Relaxed structures: R-3m MgAl2Se4(0001) on I41/a NbO2(101)

8 cells of MgAl2Se4(0001) on 1 of NbO2(101), with [41-50] along [1-1-1]; the film is strained by +2.0% and −3.6% in the plane and +0.8% along its normal. The learned potential PET-MAD placed the film on the substrate, for up to three pairs of terminations. DFT then relaxed up to 6 Å on each side of the interface, with the rest of the substrate held and the rest of the film rigid, and the same atoms of each slab alone.

The interface (32 Al, 16 Mg, 80 Nb, 160 O and 64 Se atoms), relaxed in r2SCAN+rVV10:
352
Lattice="10.1292 0 0 0.8843 10.0905 0 0 0 67.2" pbc="T T F"
O 0.945 3.192 7.582
O 6.449 8.143 7.568
O 0.707 0.341 8.267
O 8.221 3.201 8.28
O 6.202 5.37 8.282
O 3.575 8.197 8.272
Nb 9.631 1.875 8.525
Nb 5.019 6.898 8.535
Nb 7.592 9.232 8.553
O 8.15 0.494 8.749
Nb 2.046 4.196 8.659
O 3.502 5.513 8.812
O 5.434 2.696 9.065
O 0.814 7.722 9.076
Nb 2.175 8.957 9.315
Nb 6.799 3.905 9.351
O 5.3 0.012 9.504
O 2.734 2.771 9.703
O 0.689 5.025 9.694
O 8.258 7.812 9.66
Nb 4.08 1.415 9.993
Nb 9.589 6.466 10.051
O 10.158 2.322 10.349
O 5.5 7.425 10.365
O 2.607 0.036 10.45
O 8.084 5.115 10.487
Nb 8.606 1.06 10.869
Nb 4.17 5.978 10.905
O 7.345 2.478 11.016
O 5.445 4.578 11.041
Nb 6.912 8.744 11.041
O 2.685 7.568 11.072
O 0.847 9.588 11.067
Nb 1.379 3.599 11.251
O 4.713 1.985 11.733
O 10.166 7.028 11.837
O 2.693 4.846 11.909
O 8.248 9.829 11.938
Nb 3.315 0.556 12.3
Nb 8.628 5.79 12.336
O 7.304 7.232 12.416
Nb 1.504 8.328 12.36
O 1.918 2.036 12.497
O 9.994 4.245 12.503
O 5.497 9.2 12.482
Nb 6.033 3.199 12.661
O 9.201 1.437 12.905
O 4.568 6.529 12.903
O 7.375 4.428 13.267
O 2.743 9.465 13.294
Nb 0.404 2.698 13.623
O 6.58 1.626 13.777
O 4.508 3.902 13.765
O 1.836 6.772 13.814
O 10.12 8.787 13.806
Nb 5.82 7.66 13.904
Nb 7.889 0.067 13.961
Nb 3.074 5.314 13.986
O 3.705 1.07 14.383
O 9.217 6.12 14.368
O 7.258 8.969 14.532
O 1.722 3.896 14.625
Nb 5.049 2.305 14.977
O 6.584 6.261 15.132
O 4.504 8.53 15.147
O 0.944 1.349 15.183
O 9.223 3.36 15.188
Nb 10.45 7.254 15.305
Nb 3.074 9.978 15.337
Nb 7.875 4.716 15.358
O 8.46 0.784 15.752
O 3.8 5.794 15.872
O 1.748 8.569 15.887
O 6.332 3.488 16.007
Nb 2.473 4.385 16.422
Nb 7.802 9.646 16.401
Nb 5.226 7.109 16.454
O 5.57 0.912 16.571
O 3.719 2.924 16.576
O 1.044 5.833 16.612
O 9.092 8.101 16.627
Nb 9.743 1.967 16.782
O 2.941 0.376 17.134
O 8.418 5.394 17.227
O 0.958 3.202 17.376
O 6.459 8.243 17.391
Nb 6.903 4.206 17.798
Nb 2.474 9.048 17.773
Nb 9.857 6.703 17.855
O 3.711 7.591 17.945
O 0.154 0.371 17.994
O 8.212 2.647 17.982
O 5.557 5.575 17.953
Nb 4.259 1.575 18.136
O 2.804 4.898 18.465
O 8.302 9.935 18.492
O 5.606 2.808 18.751
O 0.975 7.845 18.779
Nb 8.764 1.077 19.107
O 2.74 2.281 19.249
O 4.812 0.005 19.261
O 10.197 5.152 19.298
O 8.351 7.167 19.291
Nb 4.051 6.039 19.388
Nb 7.005 8.537 19.445
Nb 1.305 3.694 19.471
O 7.448 4.499 19.852
O 2.821 9.54 19.867
O 5.49 7.348 20.016
O 10.082 2.276 20.109
Nb 3.281 0.685 20.462
O 4.816 4.641 20.616
O 2.735 6.909 20.631
O 7.454 1.74 20.672
O 10.188 9.819 20.667
Nb 6.106 3.096 20.842
Nb 8.682 5.633 20.789
Nb 1.305 8.357 20.821
O 7.576 9.254 21.236
O 2.031 4.173 21.356
O 10.108 6.948 21.372
O 4.563 1.868 21.491
Nb 0.705 2.764 21.906
Nb 3.457 5.489 21.938
Nb 6.033 8.026 21.885
O 1.951 1.303 22.061
O 9.404 4.213 22.096
O 7.324 6.481 22.111
O 4.685 9.382 22.055
Nb 7.974 0.347 22.266
O 2.057 8.846 22.618
O 6.649 3.773 22.711
O 9.318 1.582 22.86
O 4.691 6.623 22.875
Nb 5.134 2.585 23.282
Nb 8.088 5.082 23.339
Nb 0.705 7.428 23.257
O 3.788 3.955 23.437
O 1.942 5.97 23.429
O 6.443 1.026 23.466
O 9.399 8.841 23.478
Nb 3.375 10.045 23.62
O 1.035 3.277 23.949
O 6.533 8.314 23.977
O 3.837 1.187 24.235
O 9.335 6.224 24.263
Nb 7.88 9.547 24.591
O 0.971 0.661 24.733
O 3.927 8.475 24.745
O 8.428 3.531 24.782
O 6.582 5.546 24.775
Nb 2.282 4.419 24.872
Nb 5.236 6.916 24.93
Nb 9.666 2.074 24.955
O 5.68 2.879 25.336
O 1.052 7.92 25.352
O 3.721 5.728 25.5
O 8.314 0.655 25.593
Nb 2.396 9.155 25.946
O 3.047 3.021 26.1
O 0.966 5.289 26.115
O 5.685 0.119 26.156
O 8.42 8.198 26.151
Nb 4.337 1.476 26.326
Nb 6.913 4.013 26.273
Nb 9.666 6.737 26.305
O 5.808 7.634 26.72
O 0.262 2.553 26.84
O 8.34 5.328 26.856
O 2.794 0.247 26.975
Nb 9.065 1.144 27.39
Nb 1.689 3.868 27.422
Nb 4.264 6.405 27.369
O 2.917 7.762 27.539
O 1.066 9.773 27.545
O 7.636 2.592 27.58
O 5.555 4.86 27.595
Nb 7.09 8.817 27.75
O 10.417 7.226 28.102
O 4.881 2.153 28.195
O 8.434 10.052 28.344
O 2.922 5.002 28.359
Nb 9.066 5.807 28.741
Nb 3.365 0.965 28.766
Nb 6.319 3.462 28.823
O 2.02 2.334 28.921
O 10.303 4.35 28.913
O 7.631 7.22 28.962
O 5.559 9.496 28.95
Nb 1.606 8.424 29.105
O 9.446 1.66 29.414
O 4.75 6.748 29.453
O 7.593 4.584 29.82
O 2.928 9.686 29.783
Nb 6.125 7.938 30.095
O 6.641 1.895 30.284
O 4.816 3.952 30.27
O 2.044 6.969 30.282
O 10.301 9.025 30.252
Nb 7.988 0.477 30.387
Nb 0.529 2.823 30.361
Nb 3.495 5.377 30.363
O 9.459 6.314 30.75
O 3.875 1.325 30.809
O 1.989 4.123 30.885
O 7.475 9.143 30.988
O 1.157 1.531 31.653
Nb 5.202 2.457 31.672
O 9.456 3.58 31.667
O 6.718 6.549 31.698
Nb 10.658 7.489 31.733
O 4.801 8.631 31.714
Nb 8.044 5.159 31.822
Nb 3.491 10.062 31.838
O 8.688 1.011 32.218
O 4.037 6.043 32.185
O 1.986 8.777 32.344
O 6.643 3.76 32.353
Nb 2.582 4.652 32.691
Nb 8.113 9.715 32.724
O 5.962 1.047 33.041
O 1.309 6.077 33.036
O 3.92 3.36 33.166
O 9.437 8.393 33.213
Nb 5.362 7.245 33.293
Nb 9.971 2.157 33.389
O 1.208 3.391 33.623
O 6.726 8.449 33.626
O 3.109 0.51 33.914
O 8.571 5.546 33.968
Nb 4.554 1.808 34.141
Nb 7.062 4.183 34.239
Nb 10.049 6.815 34.181
Nb 2.489 9.211 34.222
O 5.869 5.717 34.334
O 0.381 0.679 34.417
O 8.567 2.879 34.4
O 3.964 7.922 34.374
O 5.847 2.81 35.108
O 1.222 7.844 35.089
Se 7.828 0.663 37.082
Se 0.48 3.175 37.146
Se 3.208 5.707 37.081
Se 5.985 8.222 37.138
Se 4.093 1.896 37.229
Se 6.951 4.483 37.232
Se 9.601 6.939 37.227
Se 2.337 9.519 37.224
Al 5.699 0.232 38.224
Al 8.453 2.757 38.206
Al 4.714 4.07 38.175
Al 1.081 5.277 38.226
Al 3.833 7.801 38.208
Al 10.227 9.118 38.168
Al 1.952 1.551 38.29
Al 7.455 6.608 38.289
Se 5.593 0.356 40.501
Se 8.346 2.867 40.49
Se 4.658 4.139 40.466
Se 0.971 5.402 40.502
Se 3.725 7.911 40.491
Se 10.166 9.184 40.46
Se 1.894 1.621 40.559
Se 7.401 6.667 40.559
Mg 7.766 0.742 41.952
Mg 4.078 2.004 41.952
Mg 0.39 3.265 41.952
Mg 6.832 4.526 41.952
Mg 3.144 5.788 41.952
Mg 9.585 7.049 41.952
Mg 5.897 8.31 41.952
Mg 2.209 9.572 41.952
Se 9.943 1.128 43.398
Se 6.255 2.389 43.398
Se 2.567 3.651 43.398
Se 9.008 4.912 43.398
Se 5.32 6.173 43.398
Se 1.632 7.434 43.398
Se 8.073 8.696 43.398
Se 4.386 9.957 43.398
Al 9.903 1.182 45.684
Al 6.215 2.443 45.684
Al 2.527 3.705 45.684
Al 8.968 4.966 45.684
Al 5.28 6.228 45.684
Al 1.592 7.489 45.684
Al 8.034 8.75 45.684
Al 4.346 10.011 45.684
Se 7.736 0.784 46.751
Se 4.048 2.045 46.751
Se 0.36 3.306 46.751
Se 6.801 4.568 46.751
Se 3.113 5.829 46.751
Se 9.554 7.09 46.751
Se 5.867 8.352 46.751
Se 2.179 9.613 46.751
Se 9.952 1.124 50.111
Se 6.264 2.385 50.111
Se 2.576 3.647 50.111
Se 9.018 4.908 50.111
Se 5.33 6.169 50.111
Se 1.642 7.431 50.111
Se 8.083 8.692 50.111
Se 4.395 9.953 50.111
Al 7.784 0.726 51.178
Al 4.096 1.987 51.178
Al 0.408 3.249 51.178
Al 6.849 4.51 51.178
Al 3.161 5.771 51.178
Al 9.603 7.032 51.178
Al 5.915 8.294 51.178
Al 2.227 9.555 51.178
Se 7.737 0.776 53.463
Se 4.049 2.037 53.463
Se 0.361 3.299 53.463
Se 6.802 4.56 53.463
Se 3.114 5.821 53.463
Se 9.555 7.083 53.463
Se 5.867 8.344 53.463
Se 2.179 9.605 53.463
Mg 9.913 1.163 54.908
Mg 6.225 2.424 54.908
Mg 2.538 3.685 54.908
Mg 8.979 4.947 54.908
Mg 5.291 6.208 54.908
Mg 1.603 7.47 54.908
Mg 8.044 8.731 54.908
Mg 4.356 9.992 54.908
Se 5.644 0.293 56.352
Se 1.956 1.554 56.352
Se 8.397 2.815 56.352
Se 4.709 4.077 56.352
Se 1.021 5.338 56.352
Se 7.462 6.599 56.352
Se 3.774 7.861 56.352
Se 10.216 9.122 56.352
Al 5.549 0.401 58.634
Al 1.861 1.663 58.634
Al 8.303 2.924 58.634
Al 4.615 4.185 58.634
Al 0.927 5.447 58.634
Al 7.368 6.708 58.634
Al 3.68 7.969 58.634
Al 10.122 9.23 58.634
Se 3.384 0.001 59.704
Se 9.826 1.263 59.704
Se 6.138 2.524 59.704
Se 2.45 3.785 59.704
Se 8.891 5.046 59.704
Se 5.203 6.308 59.704
Se 1.515 7.569 59.704
Se 7.957 8.831 59.704

The slab of I41/a NbO2(101) alone (80 Nb and 160 O atoms), relaxed in r2SCAN+rVV10:
240
Lattice="10.1292 0 0 0.8843 10.0905 0 0 0 40.96" pbc="T T F"
O 0.945 3.192 6.699
O 6.449 8.143 6.686
O 0.707 0.341 7.385
O 8.221 3.201 7.399
O 6.202 5.37 7.399
O 3.575 8.197 7.39
Nb 9.631 1.875 7.643
Nb 5.019 6.898 7.653
Nb 7.592 9.232 7.671
Nb 2.046 4.196 7.777
O 8.15 0.494 7.867
O 3.502 5.513 7.929
O 5.434 2.696 8.183
O 0.814 7.722 8.194
Nb 2.175 8.957 8.433
Nb 6.799 3.905 8.469
O 5.3 0.012 8.621
O 2.734 2.771 8.821
O 0.689 5.025 8.812
O 8.258 7.812 8.778
Nb 4.08 1.415 9.111
Nb 9.589 6.466 9.169
O 10.158 2.322 9.467
O 5.5 7.425 9.483
O 2.607 0.036 9.568
O 8.084 5.115 9.605
Nb 8.606 1.06 9.987
Nb 4.17 5.978 10.022
O 7.345 2.478 10.134
O 5.445 4.578 10.159
O 2.685 7.568 10.19
Nb 6.912 8.744 10.159
O 0.847 9.588 10.185
Nb 1.379 3.599 10.369
O 4.713 1.985 10.851
O 2.693 4.846 11.027
O 10.166 7.028 10.955
O 8.248 9.829 11.057
Nb 3.315 0.556 11.418
Nb 8.628 5.79 11.454
O 7.304 7.232 11.534
Nb 1.504 8.328 11.478
O 1.918 2.036 11.615
O 9.994 4.245 11.621
O 5.497 9.2 11.6
Nb 6.033 3.199 11.779
O 9.201 1.437 12.023
O 4.568 6.529 12.021
O 7.375 4.428 12.384
O 2.743 9.465 12.412
Nb 0.404 2.698 12.741
O 6.58 1.626 12.895
O 4.508 3.902 12.883
O 1.836 6.772 12.932
O 10.12 8.787 12.924
Nb 5.82 7.66 13.022
Nb 7.889 0.067 13.079
Nb 3.074 5.314 13.104
O 3.705 1.07 13.501
O 9.217 6.12 13.486
O 7.258 8.969 13.65
O 1.722 3.896 13.743
Nb 5.049 2.305 14.095
O 6.584 6.261 14.25
O 0.944 1.349 14.3
O 9.223 3.36 14.306
O 4.504 8.53 14.265
Nb 10.45 7.254 14.423
Nb 7.875 4.716 14.476
Nb 3.074 9.978 14.455
O 8.46 0.784 14.87
O 3.8 5.794 14.99
O 1.748 8.569 15.005
O 6.332 3.488 15.125
Nb 2.473 4.385 15.54
Nb 7.802 9.646 15.519
Nb 5.226 7.109 15.572
O 5.57 0.912 15.689
O 3.719 2.924 15.694
O 1.044 5.833 15.73
O 9.092 8.101 15.745
Nb 9.743 1.967 15.9
O 2.941 0.376 16.252
O 8.418 5.394 16.345
O 0.958 3.202 16.494
O 6.459 8.243 16.509
Nb 6.903 4.206 16.916
Nb 2.474 9.048 16.89
Nb 9.857 6.703 16.973
O 0.154 0.371 17.112
O 8.212 2.647 17.1
O 5.557 5.575 17.07
O 3.711 7.591 17.063
Nb 4.259 1.575 17.254
O 2.804 4.898 17.582
O 8.302 9.935 17.61
O 5.606 2.808 17.869
O 0.975 7.845 17.896
Nb 8.764 1.077 18.225
O 4.812 0.005 18.379
O 2.74 2.281 18.367
O 10.197 5.152 18.416
O 8.351 7.167 18.409
Nb 4.051 6.039 18.506
Nb 1.305 3.694 18.589
Nb 7.005 8.537 18.564
O 7.448 4.499 18.97
O 2.821 9.54 18.985
O 5.49 7.348 19.134
O 10.082 2.276 19.227
Nb 3.281 0.685 19.58
O 4.816 4.641 19.734
O 2.735 6.909 19.749
O 7.454 1.74 19.79
O 10.188 9.819 19.785
Nb 8.682 5.633 19.907
Nb 1.305 8.357 19.939
Nb 6.106 3.096 19.96
O 7.576 9.254 20.354
O 2.031 4.173 20.474
O 10.108 6.948 20.489
O 4.563 1.868 20.609
Nb 0.705 2.764 21.024
Nb 6.033 8.026 21.003
Nb 3.457 5.489 21.056
O 1.951 1.303 21.178
O 9.404 4.213 21.214
O 7.324 6.481 21.229
O 4.685 9.382 21.173
Nb 7.974 0.347 21.384
O 2.057 8.846 21.736
O 6.649 3.773 21.829
O 9.318 1.582 21.978
O 4.691 6.623 21.993
Nb 5.134 2.585 22.4
Nb 0.705 7.428 22.375
Nb 8.088 5.082 22.457
O 1.942 5.97 22.547
O 6.443 1.026 22.584
O 3.788 3.955 22.555
O 9.399 8.841 22.596
Nb 3.375 10.045 22.738
O 1.035 3.277 23.067
O 6.533 8.314 23.095
O 3.837 1.187 23.353
O 9.335 6.224 23.381
Nb 7.88 9.547 23.709
O 0.971 0.661 23.852
O 8.428 3.531 23.9
O 6.582 5.546 23.893
O 3.927 8.475 23.863
Nb 2.282 4.419 23.99
Nb 5.236 6.916 24.048
Nb 9.666 2.074 24.073
O 5.68 2.879 24.454
O 1.052 7.92 24.47
O 3.721 5.728 24.618
O 8.314 0.655 24.711
Nb 2.396 9.155 25.064
O 3.047 3.021 25.218
O 0.966 5.289 25.233
O 5.685 0.119 25.274
O 8.42 8.198 25.269
Nb 4.337 1.476 25.444
Nb 6.913 4.013 25.391
Nb 9.666 6.737 25.423
O 5.808 7.634 25.838
O 0.262 2.553 25.958
O 8.34 5.328 25.974
O 2.794 0.247 26.093
Nb 9.065 1.144 26.508
Nb 1.689 3.868 26.54
Nb 4.264 6.405 26.487
O 7.636 2.592 26.698
O 5.555 4.86 26.713
O 2.917 7.762 26.657
O 1.066 9.773 26.663
Nb 7.09 8.817 26.868
O 10.417 7.226 27.22
O 4.881 2.153 27.313
O 2.922 5.002 27.477
O 8.434 10.052 27.462
Nb 3.365 0.965 27.884
Nb 6.319 3.462 27.941
Nb 9.066 5.807 27.859
O 2.02 2.334 28.039
O 10.303 4.35 28.031
O 7.631 7.22 28.08
O 5.559 9.496 28.068
Nb 1.606 8.424 28.223
O 9.438 1.651 28.53
O 4.732 6.744 28.567
O 7.598 4.6 28.901
O 2.934 9.696 28.869
Nb 6.117 7.925 29.201
O 6.656 1.901 29.437
O 4.817 3.954 29.441
O 2.045 6.972 29.397
O 10.291 9.014 29.379
Nb 7.96 0.488 29.49
Nb 0.523 2.805 29.489
Nb 3.499 5.355 29.468
O 9.469 6.3 29.777
O 1.982 4.122 29.991
O 3.916 1.333 30.064
O 7.439 9.175 30.092
O 1.12 1.538 30.792
O 9.459 3.603 30.76
O 6.743 6.566 30.779
O 4.783 8.579 30.837
Nb 5.28 2.523 30.934
Nb 8.182 5.32 30.931
Nb 10.62 7.463 30.871
Nb 3.49 10.016 30.944
O 8.652 1.007 31.332
O 4.029 6.011 31.305
O 6.792 3.854 31.411
O 1.931 8.752 31.475
Nb 2.538 4.669 31.805
Nb 8.077 9.722 31.842
O 1.278 6.038 32.191
O 5.95 0.983 32.322
O 3.773 3.325 32.303
O 9.345 8.398 32.296
Nb 5.344 7.194 32.446
Nb 9.908 2.166 32.526
O 1.093 3.418 32.772
O 6.702 8.377 32.764
O 3.107 0.535 32.931
O 8.426 5.409 32.951
Nb 9.928 6.78 33.215
Nb 4.532 1.857 33.307
Nb 2.459 9.2 33.298
Nb 6.765 3.902 33.353
O 5.814 5.596 33.434
O 0.415 0.711 33.531
O 8.39 2.799 33.5
O 3.952 7.92 33.492
O 1.072 7.878 34.124
O 5.636 2.877 34.54

The strained slab of R-3m MgAl2Se4(0001) alone (32 Al, 16 Mg and 64 Se atoms), relaxed in r2SCAN+rVV10:
112
Lattice="10.1292 0 0 0.8843 10.0905 0 0 0 35.84" pbc="T T F"
Se 7.871 0.637 6.648
Se 4.182 1.9 6.648
Se 0.494 3.162 6.647
Se 6.936 4.423 6.649
Se 3.248 5.686 6.648
Se 9.69 6.945 6.648
Se 6.001 8.208 6.647
Se 2.313 9.468 6.648
Al 5.704 0.24 7.719
Al 2.016 1.502 7.718
Al 8.457 2.762 7.718
Al 4.77 4.025 7.719
Al 1.082 5.283 7.719
Al 7.524 6.546 7.719
Al 3.835 7.808 7.718
Al 10.277 9.067 7.719
Se 5.601 0.342 9.998
Se 1.912 1.603 9.999
Se 8.354 2.863 9.999
Se 4.666 4.126 9.998
Se 0.978 5.386 9.999
Se 7.42 6.648 9.998
Se 3.732 7.909 9.998
Se 10.172 9.171 9.999
Mg 7.775 0.735 11.441
Mg 4.087 1.996 11.441
Mg 0.399 3.257 11.441
Mg 6.84 4.519 11.441
Mg 3.152 5.78 11.441
Mg 9.594 7.041 11.441
Mg 5.906 8.303 11.441
Mg 2.218 9.564 11.441
Se 9.951 1.12 12.887
Se 6.263 2.382 12.887
Se 2.575 3.643 12.887
Se 9.017 4.904 12.887
Se 5.329 6.166 12.887
Se 1.641 7.427 12.887
Se 8.082 8.688 12.887
Se 4.394 9.95 12.887
Al 9.911 1.175 15.173
Al 6.223 2.436 15.173
Al 2.535 3.697 15.173
Al 8.977 4.959 15.173
Al 5.289 6.22 15.173
Al 1.601 7.481 15.173
Al 8.042 8.742 15.173
Al 4.354 10.004 15.173
Se 7.744 0.776 16.24
Se 4.056 2.038 16.24
Se 0.368 3.299 16.24
Se 6.81 4.56 16.24
Se 3.122 5.821 16.24
Se 9.563 7.083 16.24
Se 5.875 8.344 16.24
Se 2.187 9.605 16.24
Se 9.961 1.116 19.6
Se 6.273 2.378 19.6
Se 2.585 3.639 19.6
Se 9.026 4.9 19.6
Se 5.338 6.162 19.6
Se 1.65 7.423 19.6
Se 8.091 8.684 19.6
Se 4.404 9.946 19.6
Al 7.792 0.718 20.667
Al 4.104 1.98 20.667
Al 0.416 3.241 20.667
Al 6.858 4.502 20.667
Al 3.17 5.763 20.667
Al 9.611 7.025 20.667
Al 5.923 8.286 20.667
Al 2.235 9.547 20.667
Se 7.745 0.769 22.952
Se 4.057 2.03 22.952
Se 0.369 3.291 22.952
Se 6.81 4.552 22.952
Se 3.123 5.814 22.952
Se 9.564 7.075 22.952
Se 5.876 8.336 22.952
Se 2.188 9.598 22.952
Mg 9.922 1.155 24.397
Mg 6.234 2.417 24.397
Mg 2.546 3.678 24.397
Mg 8.987 4.939 24.397
Mg 5.299 6.2 24.397
Mg 1.611 7.462 24.397
Mg 8.053 8.723 24.397
Mg 4.365 9.985 24.397
Se 5.652 0.285 25.841
Se 1.964 1.546 25.841
Se 8.405 2.808 25.841
Se 4.718 4.069 25.841
Se 1.03 5.33 25.841
Se 7.471 6.592 25.841
Se 3.783 7.853 25.841
Se 10.224 9.114 25.841
Al 5.558 0.394 28.123
Al 1.87 1.655 28.123
Al 8.311 2.916 28.123
Al 4.623 4.178 28.123
Al 0.935 5.439 28.123
Al 7.377 6.7 28.123
Al 3.689 7.962 28.123
Al 10.13 9.223 28.123
Se 9.834 1.255 29.193
Se 6.146 2.516 29.193
Se 2.458 3.778 29.193
Se 8.9 5.039 29.193
Se 5.212 6.3 29.193
Se 1.524 7.561 29.193
Se 7.965 8.823 29.193
Se 4.277 10.084 29.193
